Relaxed structures: Hg0.375Mg0.625Te/Hg0.375Mg0.625S0.4375Te0.5625 on Cd0.3125Mg0.6875S0.1875Te0.8125(001)

Each layer is strained to the substrate's lattice, and an alloy is one quasirandom cell.

Bulk Hg0.375Mg0.625Te, strained in its (001) plane (6 Hg, 10 Mg and 16 Te atoms), relaxed in r2SCAN+rVV10:
32
Lattice="8.9562 0 0 0 8.9562 0 0 0 13.3608" pbc="T T T"
Mg 4.459 0.024 0.805
Mg 4.5 4.499 0.815
Hg 8.942 8.925 0.806
Mg 0.018 4.456 0.857
Te 2.267 4.526 2.468
Te 6.726 4.524 2.471
Te 2.261 8.902 2.491
Te 6.667 8.899 2.488
Hg 2.25 2.234 4.13
Hg 6.711 2.228 4.128
Mg 2.256 6.699 4.197
Mg 6.7 6.699 4.198
Te 0.001 2.236 5.829
Te 0 6.728 5.804
Te 4.477 6.695 5.842
Te 4.48 2.286 5.861
Hg 0.008 0.002 7.539
Hg 4.485 0.023 7.525
Mg 4.456 4.506 7.534
Hg 8.941 4.487 7.518
Te 2.259 4.477 9.211
Te 6.667 4.478 9.204
Te 2.248 8.954 9.254
Te 6.723 8.955 9.252
Mg 2.253 2.256 10.875
Mg 6.708 2.26 10.87
Mg 2.255 6.697 10.874
Mg 6.704 6.695 10.87
Te 0.001 2.268 12.506
Te 4.482 2.262 12.532
Te 0.001 6.64 12.489
Te 4.481 6.735 12.528

Bulk Hg0.375Mg0.625S0.4375Te0.5625, strained in its (001) plane (6 Hg, 10 Mg, 7 S and 9 Te atoms), relaxed in r2SCAN+rVV10:
32
Lattice="8.9562 0 0 0 8.9562 0 0 0 11.6834" pbc="T T T"
Hg 0.078 0.097 0.449
Mg 4.451 0.245 0.403
Mg 8.755 4.239 0.657
Mg 4.676 4.26 0.666
Te 6.699 0.051 2.042
S 6.729 4.343 2.029
Te 2.216 4.372 2.078
Te 2.302 0.114 2.17
Hg 6.667 6.536 3.425
Mg 2.267 6.686 3.588
Hg 6.815 2.297 3.7
Mg 1.992 2.28 3.888
S 8.909 2.286 5.237
Te 4.462 2.389 5.21
Te 4.502 6.595 5.249
Te 8.921 6.744 5.161
Hg 4.61 0.047 6.682
Hg 8.894 4.421 6.697
Hg 8.869 0.157 6.766
Mg 4.512 4.439 7.043
S 2.277 4.374 8.124
S 6.73 0.102 8.227
S 6.701 4.416 8.184
Te 2.256 0.079 8.282
Mg 6.738 6.739 9.152
Mg 2.263 6.463 9.369
Mg 6.742 2.27 9.486
Mg 2.223 2.5 9.708
S 4.537 2.337 10.791
S 8.905 2.355 10.767
Te 8.907 6.581 10.82
Te 4.562 6.664 10.884

A superlattice of the two layers (18 Hg, 30 Mg, 9 S and 39 Te atoms), relaxed in r2SCAN:
96
Lattice="8.9562 0 0 0 8.9562 0 0 0 37.5662" pbc="T T T"
Mg 8.937 4.247 0.783
Hg 8.954 8.934 0.822
Mg 4.519 8.937 0.882
Mg 4.474 4.526 1.012
Te 2.159 4.536 2.495
Te 6.779 4.541 2.501
Te 2.274 8.934 2.502
Te 6.719 8.943 2.533
Hg 2.25 2.261 4.152
Hg 6.716 2.278 4.174
Mg 2.21 6.728 4.183
Mg 6.755 6.726 4.197
Te 0.008 6.733 5.834
Te 4.48 6.686 5.773
Te 0.01 2.242 5.856
Te 4.477 2.286 5.868
Hg 0.001 4.489 7.54
Mg 4.485 4.525 7.495
Hg 4.484 8.945 7.479
Hg 0.008 0.01 7.551
Te 2.299 4.475 9.181
Te 6.667 4.475 9.19
Te 2.263 8.949 9.223
Te 6.706 8.949 9.219
Mg 2.252 2.248 10.819
Mg 6.715 2.241 10.825
Mg 2.257 6.697 10.817
Mg 6.711 6.705 10.823
Te 0.009 2.262 12.44
Te 0.009 6.657 12.418
Te 4.481 2.24 12.462
Te 4.481 6.73 12.459
Mg 4.456 0.01 14.09
Mg 4.497 4.482 14.073
Mg 8.953 4.467 14.112
Hg 0.033 8.927 14.114
Te 6.711 4.532 15.713
Te 2.261 4.551 15.686
Te 6.675 8.909 15.737
Te 2.288 8.922 15.814
Hg 6.713 2.235 17.365
Hg 2.262 2.313 17.391
Mg 6.683 6.715 17.415
Mg 2.284 6.672 17.451
Te 8.948 6.597 18.983
Te 4.5 2.301 19.11
Te 8.951 2.333 19.058
Te 4.498 6.667 19.115
Hg 0.102 8.926 20.534
Mg 4.436 0.018 20.628
Mg 4.652 4.474 20.842
Mg 8.77 4.515 20.802
S 6.734 4.446 22.145
Te 2.202 4.449 22.234
Te 6.735 8.941 22.166
Te 2.267 0.032 22.34
Hg 6.812 2.304 23.732
Hg 6.666 6.56 23.674
Mg 2.256 6.68 23.838
Mg 1.988 2.281 23.947
S 8.906 2.28 25.295
Te 4.46 2.4 25.259
Te 8.918 6.743 25.372
Te 4.493 6.595 25.455
Hg 4.588 0.103 26.796
Hg 8.888 4.366 26.813
Hg 8.865 0.208 26.906
Mg 4.499 4.384 27.166
S 2.271 4.351 28.224
S 6.712 0.115 28.33
S 6.687 4.391 28.273
Te 2.252 0.094 28.407
Mg 6.706 6.728 29.198
Mg 2.243 6.449 29.443
Mg 6.731 2.272 29.578
Mg 2.221 2.508 29.826
S 8.888 2.378 30.822
S 4.543 2.344 30.851
Te 4.552 6.639 30.935
Te 8.875 6.579 30.863
Mg 4.46 0.231 32.085
Hg 0.058 0.11 32.155
Mg 4.701 4.245 32.419
Mg 8.717 4.25 32.396
Te 6.687 0.077 33.74
Te 2.213 4.345 33.74
Te 2.306 0.123 33.825
S 6.722 4.325 33.8
Hg 6.703 6.578 35.129
Mg 2.25 6.682 35.184
Hg 6.798 2.26 35.481
Mg 2.015 2.271 35.55
Te 0.019 6.598 36.809
Te 4.452 6.686 36.854
S 0.01 2.249 36.952
Te 4.42 2.295 36.985
